Relaxed structures from a DFT study of C at the coincidence interface of Rh(111) with O-terminated α-quartz SiO2(0001)

They can include metastable forms and reference structures, such as a clean host or a free molecule. Learned potentials proposed many of the starting structures, and made any amorphous part.

A slab (CO48Rh92Si20, net moment 4.9 μB), relaxed in r2SCAN with the first 25 atoms held:
161
Lattice="9.4058 2.3273 0 -6.7184 6.982 0 0 0 39.36" pbc="T T F"
Si 6.759 2.801 15.211
Si -1.368 5.138 15.159
Si 3.538 5.823 15.162
Si 2.086 1.313 15.308
O 3.373 4.377 15.846
O -1.417 3.805 16.044
O 6.399 4.162 15.973
O -1.533 6.417 16.189
O -4.511 6.906 16.183
O 1.36 2.375 16.344
O -0.164 8.589 16.314
O 3.611 6.901 16.414
Rh -2.983 6.443 17.659
Rh 3.714 4.147 17.835
Rh -0.254 1.803 17.93
Rh 5.121 1.808 17.916
Rh 1.062 4.144 17.946
Rh 6.403 4.155 17.924
Rh -0.327 6.392 17.92
Rh 5.032 6.444 17.935
Rh -5.687 6.505 17.917
Rh 1.053 8.769 17.938
Rh 2.431 1.874 18.037
Rh -1.655 4.065 17.965
Rh 2.333 6.461 17.959
O -1.007 1.522 6.524
O 3.76 2.566 6.52
O -4.146 4.896 6.539
O 0.381 6.108 6.498
O 3.197 3.738 7.468
O -4.701 6.044 7.518
O -0.064 7.27 7.522
O -1.517 2.644 7.559
Si 0.859 6.036 8.042
Si -0.591 1.413 8.085
Si 4.125 2.559 8.097
Si -3.801 4.829 8.119
O 2.369 6.276 8.489
O 0.896 1.685 8.585
O 5.584 2.907 8.635
O -2.351 5.136 8.696
O 3.456 1.508 9.121
O 8.155 2.641 9.065
O 0.23 5.002 9.105
O 4.898 6.103 9.115
Si 1.97 1.362 9.742
Si 6.69 2.545 9.747
Si 3.395 5.959 9.69
Si -1.219 4.814 9.791
O 3.217 4.477 10.314
O -4.935 6.849 10.318
O -0.27 8.047 10.333
O -1.294 3.297 10.351
O 3.126 7.009 10.891
O 1.787 2.4 10.974
O 6.607 3.58 10.985
O -1.406 5.822 11.042
Si -5.677 6.041 11.51
Si -2.097 2.579 11.567
Si 2.479 3.736 11.559
Si -0.883 7.244 11.598
O -3.243 3.575 12.082
O 1.358 4.683 12.221
O 2.533 9.227 12.166
O -2.122 8.007 12.301
O 3.556 3.38 12.707
O -4.617 5.712 12.671
O 0.303 7.034 12.676
O -1.086 2.245 12.79
Si -3.703 4.543 13.283
Si -0.312 0.956 13.398
Si 4.353 2.174 13.425
Si 1.047 5.782 13.367
O 5.796 2.665 13.923
O 1.147 1.295 13.987
O -2.453 5.268 13.987
O 2.384 6.27 14.118
O 4.922 5.984 14.36
O 0.096 5.16 14.495
O 8.267 2.673 14.641
O 3.553 1.639 14.726
Rh 5.074 3.373 20.046
Rh 7.77 3.383 20.047
Rh 1.03 5.692 20.043
Rh 1.055 1.027 20.118
Rh 3.756 1.04 20.055
Rh -3.014 3.373 20.057
Rh -0.313 3.374 20.118
Rh 2.402 3.379 20.12
Rh -4.314 5.701 20.072
Rh -1.672 5.696 20.061
Rh 3.727 5.689 20.122
Rh -0.295 8.009 20.127
Rh 2.403 8.039 20.06
Rh -1.64 2.573 22.275
Rh 1.047 2.579 22.289
Rh 3.738 2.572 22.261
Rh 6.426 2.575 22.283
Rh 9.106 2.572 22.257
Rh -2.987 4.917 22.254
Rh -0.308 4.899 22.292
Rh 2.389 4.91 22.281
Rh 5.078 4.902 22.265
Rh -4.326 7.228 22.271
Rh -1.63 7.23 22.294
Rh 1.042 7.224 22.275
Rh 3.732 7.228 22.297
Rh -0.296 1.801 24.47
Rh 2.395 1.802 24.476
Rh 5.079 1.799 24.48
Rh -1.649 4.128 24.473
Rh 1.046 4.132 24.478
Rh 3.735 4.122 24.465
Rh 6.419 4.128 24.465
Rh -5.67 6.456 24.472
Rh -2.984 6.454 24.479
Rh -0.293 6.453 24.485
Rh 2.393 6.457 24.476
Rh 5.074 6.45 24.473
Rh 1.046 8.784 24.474
Rh 1.041 1.024 26.663
Rh 3.733 1.024 26.676
Rh -0.293 3.347 26.683
Rh -2.974 3.351 26.657
Rh 2.386 3.356 26.669
Rh 5.078 3.355 26.675
Rh 7.77 3.357 26.673
Rh -4.327 5.682 26.679
Rh -1.638 5.677 26.68
Rh 1.043 5.688 26.678
Rh 3.74 5.683 26.683
Rh -0.295 8.019 26.689
Rh 2.396 8.015 26.67
Rh 2.392 4.906 28.836
Rh -1.635 2.587 28.859
Rh 1.065 2.579 28.863
Rh 3.732 2.584 28.862
Rh 6.416 2.583 28.863
Rh 9.104 2.572 28.852
Rh -2.981 4.907 28.851
Rh -0.287 4.912 28.872
Rh 5.075 4.908 28.854
Rh -4.324 7.233 28.856
Rh -1.641 7.237 28.852
Rh 1.044 7.224 28.868
Rh 3.73 7.223 28.858
Rh -0.297 1.784 31.018
Rh 2.393 1.755 31.01
Rh 5.089 1.867 31.043
Rh -1.656 4.121 31.03
Rh 6.441 4.138 31.021
Rh -3.051 6.413 31.037
Rh -5.677 6.469 31.019
Rh -0.301 6.46 31.027
Rh 5.113 6.476 31
Rh 1.042 8.804 31.027
Rh 0.975 4.081 31.084
Rh 3.801 4.11 31.087
Rh 2.385 6.539 31.085
C 2.381 4.905 32.028
Rh -1.699 7.245 32.913

A slab (CO48Rh91Si20, net moment 5.4 μB), relaxed in r2SCAN with the first 25 atoms held:
160
Lattice="9.4058 2.3273 0 -6.7184 6.982 0 0 0 39.36" pbc="T T F"
Si 6.759 2.801 15.211
Si -1.368 5.138 15.159
Si 3.538 5.823 15.162
Si 2.086 1.313 15.308
O 3.373 4.377 15.846
O -1.417 3.805 16.044
O 6.399 4.162 15.973
O -1.533 6.417 16.189
O -4.511 6.906 16.183
O 1.36 2.375 16.344
O -0.164 8.589 16.314
O 3.611 6.901 16.414
Rh -2.983 6.443 17.659
Rh 3.714 4.147 17.835
Rh -0.254 1.803 17.93
Rh 5.121 1.808 17.916
Rh 1.062 4.144 17.946
Rh 6.403 4.155 17.924
Rh -0.327 6.392 17.92
Rh 5.032 6.444 17.935
Rh -5.687 6.505 17.917
Rh 1.053 8.769 17.938
Rh 2.431 1.874 18.037
Rh -1.655 4.065 17.965
Rh 2.333 6.461 17.959
O -1.007 1.523 6.526
O 3.76 2.568 6.523
O -4.148 4.896 6.542
O 0.381 6.107 6.5
O 3.198 3.74 7.47
O -4.701 6.046 7.52
O -0.064 7.269 7.523
O -1.517 2.645 7.561
Si 0.86 6.035 8.043
Si -0.591 1.414 8.087
Si 4.126 2.561 8.1
Si -3.801 4.83 8.121
O 2.369 6.277 8.492
O 0.897 1.686 8.587
O 5.585 2.908 8.637
O -2.351 5.137 8.697
O 3.456 1.51 9.123
O 8.156 2.642 9.066
O 0.23 5.002 9.106
O 4.898 6.106 9.118
Si 1.97 1.364 9.744
Si 6.691 2.545 9.749
Si 3.395 5.96 9.693
Si -1.219 4.814 9.792
O 3.218 4.478 10.316
O -4.935 6.851 10.32
O -0.269 8.048 10.335
O -1.295 3.298 10.352
O 3.126 7.01 10.894
O 1.786 2.401 10.976
O 6.607 3.58 10.987
O -1.406 5.822 11.043
Si -5.678 6.042 11.512
Si -2.098 2.581 11.569
Si 2.478 3.737 11.561
Si -0.884 7.245 11.599
O -3.244 3.577 12.082
O 1.358 4.685 12.221
O 2.532 9.228 12.166
O -2.123 8.009 12.301
O 3.555 3.382 12.709
O -4.618 5.714 12.673
O 0.302 7.035 12.678
O -1.087 2.247 12.792
Si -3.703 4.544 13.283
Si -0.313 0.958 13.398
Si 4.353 2.175 13.425
Si 1.046 5.783 13.368
O 5.796 2.666 13.923
O 1.147 1.296 13.987
O -2.453 5.268 13.987
O 2.384 6.271 14.119
O 4.922 5.984 14.36
O 0.097 5.159 14.495
O 8.267 2.674 14.642
O 3.554 1.639 14.727
Rh 5.074 3.373 20.044
Rh 7.77 3.384 20.047
Rh 1.03 5.692 20.043
Rh 1.054 1.027 20.12
Rh 3.756 1.039 20.055
Rh -3.014 3.373 20.058
Rh -0.311 3.373 20.116
Rh 2.403 3.379 20.121
Rh -4.314 5.702 20.072
Rh -1.672 5.695 20.06
Rh 3.726 5.69 20.123
Rh -0.296 8.009 20.128
Rh 2.404 8.038 20.06
Rh -1.638 2.573 22.278
Rh 1.046 2.579 22.291
Rh 3.738 2.574 22.259
Rh 6.426 2.575 22.282
Rh 9.105 2.57 22.259
Rh -2.988 4.916 22.253
Rh -0.308 4.899 22.291
Rh 2.387 4.91 22.284
Rh 5.078 4.901 22.266
Rh -4.327 7.229 22.269
Rh -1.629 7.23 22.294
Rh 1.042 7.222 22.276
Rh 3.732 7.228 22.299
Rh -0.297 1.798 24.475
Rh 2.392 1.797 24.474
Rh 5.076 1.798 24.475
Rh -1.65 4.128 24.475
Rh 1.043 4.128 24.481
Rh 3.734 4.123 24.463
Rh 6.421 4.13 24.465
Rh -5.671 6.455 24.476
Rh -2.987 6.454 24.474
Rh -0.296 6.454 24.487
Rh 2.394 6.459 24.48
Rh 5.078 6.455 24.473
Rh 1.048 8.786 24.472
Rh 5.075 3.355 26.641
Rh 1.05 1.03 26.676
Rh 3.74 1.017 26.671
Rh -2.975 3.356 26.666
Rh -0.295 3.354 26.689
Rh 2.386 3.365 26.673
Rh 7.768 3.359 26.674
Rh -4.334 5.677 26.681
Rh -1.636 5.68 26.682
Rh 1.046 5.686 26.679
Rh 3.726 5.681 26.682
Rh -0.301 8.004 26.689
Rh 2.39 8.015 26.677
Rh 3.695 2.553 28.835
Rh 6.464 2.559 28.842
Rh 5.078 4.954 28.837
Rh -1.625 2.589 28.864
Rh 1.056 2.581 28.87
Rh 9.111 2.584 28.862
Rh -2.985 4.899 28.866
Rh -0.296 4.907 28.863
Rh 2.374 4.916 28.865
Rh -4.325 7.231 28.865
Rh -1.642 7.213 28.868
Rh 1.046 7.237 28.871
Rh 3.731 7.234 28.871
C 5.071 3.355 30.13
Rh -0.288 1.796 31.018
Rh 2.351 1.779 31.048
Rh -1.643 4.149 31.022
Rh 1.029 4.122 31.021
Rh -0.282 6.446 31.023
Rh -5.674 6.456 31.024
Rh -2.991 6.453 31.019
Rh 2.39 6.468 31.022
Rh 5.074 6.502 31.051
Rh 1.087 8.765 31.05
Rh 5.083 1.701 31.19
Rh 3.643 4.174 31.195
Rh 6.506 4.186 31.185
